Relaxed structures from a DFT study of MoO(OH)I2 adsorbed on Mo(321)

They can include metastable forms and reference structures, such as a clean host or a free molecule. Learned potentials proposed many of the starting structures, and made any amorphous part.

A slab (HI2Mo67O2), relaxed in rev-vdW-DF2 with the first 30 atoms held:
72
Lattice="9.9571 0 0 -1.9914 11.1768 0 0 0 25" pbc="T T F"
Mo 0 0 6
Mo 7.966 1.863 6
Mo 5.974 3.726 6
Mo 3.983 5.588 6
Mo 1.991 7.451 6
Mo 0 9.314 6
Mo 2.987 0.532 6.841
Mo 0.996 2.395 6.841
Mo 8.961 4.258 6.841
Mo 6.97 6.121 6.841
Mo 4.978 7.983 6.841
Mo 2.987 9.846 6.841
Mo 5.974 1.065 7.683
Mo 3.983 2.927 7.683
Mo 1.991 4.79 7.683
Mo 0 6.653 7.683
Mo 7.966 8.516 7.683
Mo 5.974 10.379 7.683
Mo 8.961 1.597 8.525
Mo 6.97 3.46 8.525
Mo 4.978 5.322 8.525
Mo 2.987 7.185 8.525
Mo 0.996 9.048 8.525
Mo -0.996 10.911 8.525
Mo 3.983 0.266 9.366
Mo 1.991 2.129 9.366
Mo 0 3.992 9.366
Mo 7.966 5.854 9.366
Mo 5.974 7.717 9.366
Mo 3.983 9.58 9.366
Mo 6.99 0.797 10.218
Mo 5 2.66 10.214
Mo 3.012 4.513 10.209
Mo 1.009 6.387 10.22
Mo -0.992 8.246 10.173
Mo 6.981 10.122 10.226
Mo 0.05 1.312 11.072
Mo 8.011 3.174 11.066
Mo 6.018 5.039 11.067
Mo 4.02 6.904 11.065
Mo 2.018 8.775 11.05
Mo 0.037 10.609 11.076
Mo 3.023 1.828 11.916
Mo 1.026 3.712 11.91
Mo -0.991 5.588 11.891
Mo 6.983 7.468 11.856
Mo 5.01 9.31 11.911
Mo 3.015 11.157 11.899
Mo 2.022 6.085 12.744
Mo -0.001 7.965 12.73
Mo 7.982 9.828 12.745
Mo 7.973 0.541 12.784
Mo 5.996 2.381 12.756
Mo 3.996 4.244 12.761
Mo 0.96 1.105 13.489
Mo 8.952 2.943 13.486
Mo 6.995 4.825 13.469
Mo 5.029 6.627 13.459
Mo 2.979 8.506 13.555
Mo 0.947 10.405 13.621
Mo 3.993 1.573 14.25
Mo 5.985 8.989 14.248
Mo 2.011 3.431 14.262
Mo 0.036 5.358 14.34
Mo 3.931 11.021 14.259
Mo 7.922 7.239 14.357
Mo 0.967 7.8 15.054
O 0.386 9.685 15.613
O -0.766 6.739 15.737
H -0.58 9.818 15.726
I 3.966 9.044 16.288
I 2.06 5.291 16.386

A slab (HI2Mo67O2), relaxed in rev-vdW-DF2 with the first 30 atoms held:
72
Lattice="9.9571 0 0 -1.9914 11.1768 0 0 0 25" pbc="T T F"
Mo 0 0 6
Mo 7.966 1.863 6
Mo 5.974 3.726 6
Mo 3.983 5.588 6
Mo 1.991 7.451 6
Mo 0 9.314 6
Mo 2.987 0.532 6.841
Mo 0.996 2.395 6.841
Mo 8.961 4.258 6.841
Mo 6.97 6.121 6.841
Mo 4.978 7.983 6.841
Mo 2.987 9.846 6.841
Mo 5.974 1.065 7.683
Mo 3.983 2.927 7.683
Mo 1.991 4.79 7.683
Mo 0 6.653 7.683
Mo 7.966 8.516 7.683
Mo 5.974 10.379 7.683
Mo 8.961 1.597 8.525
Mo 6.97 3.46 8.525
Mo 4.978 5.322 8.525
Mo 2.987 7.185 8.525
Mo 0.996 9.048 8.525
Mo -0.996 10.911 8.525
Mo 3.983 0.266 9.366
Mo 1.991 2.129 9.366
Mo 0 3.992 9.366
Mo 7.966 5.854 9.366
Mo 5.974 7.717 9.366
Mo 3.983 9.58 9.366
Mo 6.992 0.8 10.209
Mo 5 2.658 10.211
Mo 3.003 4.517 10.21
Mo 1.019 6.384 10.215
Mo -0.985 8.246 10.186
Mo 6.994 10.115 10.218
Mo 0.058 1.31 11.071
Mo 8.011 3.165 11.067
Mo 6.013 5.042 11.065
Mo 4.016 6.895 11.076
Mo 2.024 8.771 11.061
Mo 0.055 10.609 11.072
Mo 3.026 1.815 11.926
Mo 1.036 3.714 11.93
Mo -0.98 5.572 11.883
Mo 6.969 7.452 11.868
Mo 5.044 9.314 11.881
Mo 3.03 11.155 11.926
Mo 4.04 4.223 12.747
Mo -0.009 7.968 12.722
Mo 8.016 9.863 12.727
Mo 7.991 0.523 12.773
Mo 6.011 2.372 12.762
Mo 2.069 6.085 12.797
Mo 1.008 1.088 13.498
Mo 8.938 2.918 13.491
Mo 6.942 4.808 13.476
Mo 5.012 6.631 13.506
Mo 3.036 8.56 13.497
Mo 0.977 10.365 13.676
Mo 3.972 1.595 14.239
Mo 2.036 3.532 14.249
Mo 6.001 9.05 14.207
Mo -0.18 5.263 14.273
Mo 8.009 7.246 14.286
Mo 3.989 10.956 14.258
O 1.758 5.623 14.889
Mo 1 7.608 14.986
O 0.523 9.54 15.624
I 4.166 7.795 16.078
H 1.141 9.91 16.283
I -1.01 6.363 16.816

A slab (HI2Mo67O2), relaxed in rev-vdW-DF2 with the first 30 atoms held:
72
Lattice="9.9571 0 0 -1.9914 11.1768 0 0 0 25" pbc="T T F"
Mo 0 0 6
Mo 7.966 1.863 6
Mo 5.974 3.726 6
Mo 3.983 5.588 6
Mo 1.991 7.451 6
Mo 0 9.314 6
Mo 2.987 0.532 6.841
Mo 0.996 2.395 6.841
Mo 8.961 4.258 6.841
Mo 6.97 6.121 6.841
Mo 4.978 7.983 6.841
Mo 2.987 9.846 6.841
Mo 5.974 1.065 7.683
Mo 3.983 2.927 7.683
Mo 1.991 4.79 7.683
Mo 0 6.653 7.683
Mo 7.966 8.516 7.683
Mo 5.974 10.379 7.683
Mo 8.961 1.597 8.525
Mo 6.97 3.46 8.525
Mo 4.978 5.322 8.525
Mo 2.987 7.185 8.525
Mo 0.996 9.048 8.525
Mo -0.996 10.911 8.525
Mo 3.983 0.266 9.366
Mo 1.991 2.129 9.366
Mo 0 3.992 9.366
Mo 7.966 5.854 9.366
Mo 5.974 7.717 9.366
Mo 3.983 9.58 9.366
Mo 6.997 0.805 10.196
Mo 4.998 2.663 10.199
Mo 3.006 4.51 10.197
Mo 0.994 6.384 10.207
Mo -0.976 8.243 10.234
Mo 7 10.114 10.224
Mo 0.054 1.305 11.067
Mo 8.007 3.17 11.063
Mo 6.004 5.053 11.07
Mo 4.025 6.898 11.057
Mo 2.033 8.754 11.063
Mo 0.043 10.596 11.096
Mo 3.031 1.842 11.872
Mo 1.001 3.685 11.926
Mo -0.984 5.579 11.898
Mo 6.985 7.455 11.882
Mo 5.047 9.314 11.871
Mo 3.031 11.176 11.89
Mo 6.007 2.39 12.739
Mo 4.011 4.213 12.75
Mo 1.995 6.045 12.696
Mo 8.011 0.506 12.763
Mo 7.995 9.835 12.783
Mo -0.018 7.918 12.888
Mo 0.999 1.081 13.511
Mo 8.92 2.936 13.491
Mo 6.966 4.812 13.472
Mo 3.019 8.599 13.462
Mo 4.92 6.622 13.563
Mo 0.988 10.501 13.559
Mo 3.975 1.59 14.243
Mo 5.877 9.044 14.241
Mo 4.014 10.978 14.219
Mo 2.057 3.377 14.258
Mo 7.882 7.138 14.286
Mo -0.074 5.245 14.397
O 1.23 8.709 14.574
Mo 1.876 6.836 15.033
O 1.731 4.766 15.822
I 4.487 7.3 16.313
I -0.709 6.829 16.74
H 1.583 4.557 16.762

A slab (HI2Mo67O2), relaxed in rev-vdW-DF2 with the first 30 atoms held:
72
Lattice="9.9571 0 0 -1.9914 11.1768 0 0 0 25" pbc="T T F"
Mo 0 0 6
Mo 7.966 1.863 6
Mo 5.974 3.726 6
Mo 3.983 5.588 6
Mo 1.991 7.451 6
Mo 0 9.314 6
Mo 2.987 0.532 6.841
Mo 0.996 2.395 6.841
Mo 8.961 4.258 6.841
Mo 6.97 6.121 6.841
Mo 4.978 7.983 6.841
Mo 2.987 9.846 6.841
Mo 5.974 1.065 7.683
Mo 3.983 2.927 7.683
Mo 1.991 4.79 7.683
Mo 0 6.653 7.683
Mo 7.966 8.516 7.683
Mo 5.974 10.379 7.683
Mo 8.961 1.597 8.525
Mo 6.97 3.46 8.525
Mo 4.978 5.322 8.525
Mo 2.987 7.185 8.525
Mo 0.996 9.048 8.525
Mo -0.996 10.911 8.525
Mo 3.983 0.266 9.366
Mo 1.991 2.129 9.366
Mo 0 3.992 9.366
Mo 7.966 5.854 9.366
Mo 5.974 7.717 9.366
Mo 3.983 9.58 9.366
Mo 6.997 0.798 10.211
Mo 5 2.648 10.2
Mo 2.999 4.52 10.201
Mo 1.01 6.389 10.218
Mo -0.975 8.245 10.224
Mo 6.996 10.11 10.219
Mo 2.021 8.753 11.05
Mo 0.045 1.304 11.076
Mo 7.997 3.188 11.071
Mo 6.013 5.047 11.06
Mo 4.02 6.895 11.055
Mo 0.05 10.617 11.07
Mo 3.002 1.843 11.918
Mo 1.001 3.721 11.879
Mo -0.989 5.585 11.876
Mo 7.019 7.435 11.915
Mo 5.016 9.303 11.891
Mo 3.024 11.154 11.898
Mo 4.003 4.231 12.696
Mo 7.988 0.511 12.766
Mo 6.005 2.363 12.75
Mo 1.962 6.065 12.76
Mo 0.016 7.956 12.786
Mo 8.008 9.838 12.774
Mo 0.979 1.066 13.486
Mo 8.992 2.983 13.479
Mo 4.963 6.645 13.505
Mo 2.947 8.565 13.488
Mo 1.002 10.396 13.491
Mo 6.968 4.771 13.586
Mo 7.983 7.14 14.233
Mo 5.921 9.068 14.204
Mo 4.03 1.617 14.289
Mo 1.923 3.436 14.33
Mo 0.043 5.332 14.349
Mo 3.954 10.947 14.255
Mo 3.819 5.018 15.205
O 3.522 3.021 15.61
O 1.609 4.97 15.879
I 3.985 7.763 16.088
I 6.427 4.75 16.358
H 1.412 4.637 16.776

A slab (HI2Mo67O2), relaxed in rev-vdW-DF2 with the first 30 atoms held:
72
Lattice="9.9571 0 0 -1.9914 11.1768 0 0 0 25" pbc="T T F"
Mo 0 0 6
Mo 7.966 1.863 6
Mo 5.974 3.726 6
Mo 3.983 5.588 6
Mo 1.991 7.451 6
Mo 0 9.314 6
Mo 2.987 0.532 6.841
Mo 0.996 2.395 6.841
Mo 8.961 4.258 6.841
Mo 6.97 6.121 6.841
Mo 4.978 7.983 6.841
Mo 2.987 9.846 6.841
Mo 5.974 1.065 7.683
Mo 3.983 2.927 7.683
Mo 1.991 4.79 7.683
Mo 0 6.653 7.683
Mo 7.966 8.516 7.683
Mo 5.974 10.379 7.683
Mo 8.961 1.597 8.525
Mo 6.97 3.46 8.525
Mo 4.978 5.322 8.525
Mo 2.987 7.185 8.525
Mo 0.996 9.048 8.525
Mo -0.996 10.911 8.525
Mo 3.983 0.266 9.366
Mo 1.991 2.129 9.366
Mo 0 3.992 9.366
Mo 7.966 5.854 9.366
Mo 5.974 7.717 9.366
Mo 3.983 9.58 9.366
Mo 6.981 0.796 10.182
Mo 4.998 2.666 10.222
Mo 3.009 4.524 10.214
Mo 1.015 6.384 10.21
Mo -0.98 8.247 10.212
Mo 6.995 10.111 10.213
Mo 0.035 1.313 11.067
Mo 8.016 3.16 11.07
Mo 6.035 5.032 11.074
Mo 4.029 6.889 11.066
Mo 2.035 8.764 11.056
Mo 0.034 10.63 11.076
Mo 4.979 0.005 11.854
Mo 3.05 1.871 11.896
Mo 1.03 3.706 11.916
Mo -0.956 5.545 11.925
Mo 7.009 7.446 11.928
Mo 4.998 9.295 11.885
Mo 7.954 0.507 12.713
Mo 6.022 2.393 12.744
Mo 0.057 7.948 12.741
Mo 3.998 4.253 12.787
Mo 2.023 6.097 12.756
Mo 8.054 9.82 12.82
Mo 1.05 1.097 13.526
Mo 6.979 4.816 13.498
Mo 4.956 6.636 13.49
Mo 2.962 8.536 13.474
Mo 1.04 10.366 13.458
Mo 8.937 2.919 13.64
Mo 4.032 1.557 14.229
Mo -0.009 5.333 14.241
Mo 7.998 7.26 14.244
Mo 1.983 3.53 14.275
Mo 5.804 8.996 14.275
Mo 3.992 10.958 14.303
O 7.738 9.355 14.904
Mo 8.942 0.18 14.985
O 8.533 2.108 15.606
H 7.594 2.26 15.838
I 2.03 1.487 16.288
I 4.972 10.119 16.823
